Relaxed structures: Ir3RhSi4

One point defect at a time was put into Ir3RhSi4: Si vacancy (site 3 of 4); Ir interstitial. The perfect cell has 32 atoms. Its lattice was held, and the atoms relaxed.

Ir3RhSi4 (Pm), relaxed in r2SCAN:
{"group": "Pm", "cell": {"a": 5.547, "b": 3.207, "c": 6.297, "beta": 90.01}, "sites": [["Ir", "1a", 0.5041, 0, 0.912], ["Ir", "1b", 0.0001, 0.5, 0.4108], ["Ir", "1b", 0.5003, 0.5, 0.5024], ["Rh", "1a", 0.0036, 0, 0.0018], ["Si", "1a", 0.184, 0, 0.647], ["Si", "1a", 0.6847, 0, 0.2672], ["Si", "1b", 0.3193, 0.5, 0.1452], ["Si", "1b", 0.8201, 0.5, 0.7705]]}

Ir3RhSi4 (Pm), relaxed in PBEsol:
{"group": "Pm", "cell": {"a": 5.541, "b": 3.171, "c": 6.306, "beta": 90.06}, "sites": [["Ir", "1a", 0.5057, 0, 0.9111], ["Ir", "1b", 0.4988, 0.5, 0.5032], ["Ir", "1b", 0.9986, 0.5, 0.41], ["Rh", "1a", 0.0053, 0, 0.0029], ["Si", "1a", 0.1847, 0, 0.6484], ["Si", "1a", 0.6857, 0, 0.2656], ["Si", "1b", 0.3175, 0.5, 0.1461], ["Si", "1b", 0.8198, 0.5, 0.7696]]}

A neutral Si vacancy (site 3 of 4) in Ir3RhSi4 (Pm), 32-atom cell, relaxed in r2SCAN:
31
Lattice="5.5593 0 -6.2855 5.5469 -6.4141 0.0115 -5.5469 -6.4141 -0.0115" pbc="T T T"
Rh 5.519 -9.626 -6.276
Rh 11.066 -6.409 -6.264
Si 3.737 -11.225 -5.407
Si 3.791 -7.906 -5.359
Si 3.791 -1.715 -5.359
Si 1.805 -6.276 -4.678
Si 1.805 -3.345 -4.678
Si 1.783 -9.57 -4.589
Si 7.33 -6.465 -4.578
Ir 0.014 -8.044 -3.7
Ir 5.561 -7.991 -3.688
Ir -0.003 -4.811 -3.718
Ir 5.577 -4.811 -3.629
Ir 2.791 -11.225 -3.158
Ir 2.779 -7.855 -3.155
Ir 2.779 -1.766 -3.155
Ir 2.746 -4.811 -2.995
Si 4.527 -9.629 -2.22
Si -1.02 -6.407 -2.231
Si 4.511 -6.398 -2.199
Si 4.511 -3.224 -2.199
Si 1.025 -11.225 -1.454
Si 1.033 -8.053 -1.451
Si 1.033 -1.569 -1.451
Si 0.965 -4.811 -1.351
Ir 2.705 -9.644 -0.623
Ir -2.842 -6.392 -0.634
Ir 2.754 -6.522 -0.503
Ir 2.754 -3.099 -0.503
Rh -0.019 -6.533 -0.021
Rh -0.019 -3.088 -0.021

A neutral Si vacancy (site 3 of 4) in Ir3RhSi4 (Pm), 32-atom cell, relaxed in PBEsol:
31
Lattice="5.5508 0 -6.2917 5.5411 -6.3425 0.0139 -5.5411 -6.3425 -0.0139" pbc="T T T"
Rh 5.502 -9.517 -6.277
Rh 11.043 -6.339 -6.264
Si 3.748 -11.099 -5.397
Si 3.791 -7.826 -5.36
Si 3.791 -1.687 -5.36
Si 1.805 -6.208 -4.689
Si 1.805 -3.306 -4.689
Si 1.761 -9.475 -4.609
Si 7.302 -6.382 -4.595
Ir 0.025 -7.927 -3.716
Ir 5.566 -7.929 -3.703
Ir 0.005 -4.757 -3.722
Ir 5.572 -4.757 -3.664
Ir 2.785 -7.79 -3.15
Ir 2.785 -1.724 -3.15
Ir 2.796 -11.099 -3.144
Ir 2.748 -4.757 -3.003
Si 4.513 -9.52 -2.2
Si -1.028 -6.336 -2.214
Si 4.509 -6.327 -2.2
Si 4.509 -3.187 -2.2
Si 1.012 -11.099 -1.471
Si 1.032 -7.957 -1.459
Si 1.032 -1.557 -1.459
Si 0.976 -4.757 -1.359
Ir 2.696 -9.545 -0.612
Ir -2.845 -6.311 -0.626
Ir 2.744 -6.437 -0.513
Ir 2.744 -3.077 -0.513
Rh -0.032 -6.449 -0.007
Rh -0.032 -3.065 -0.007
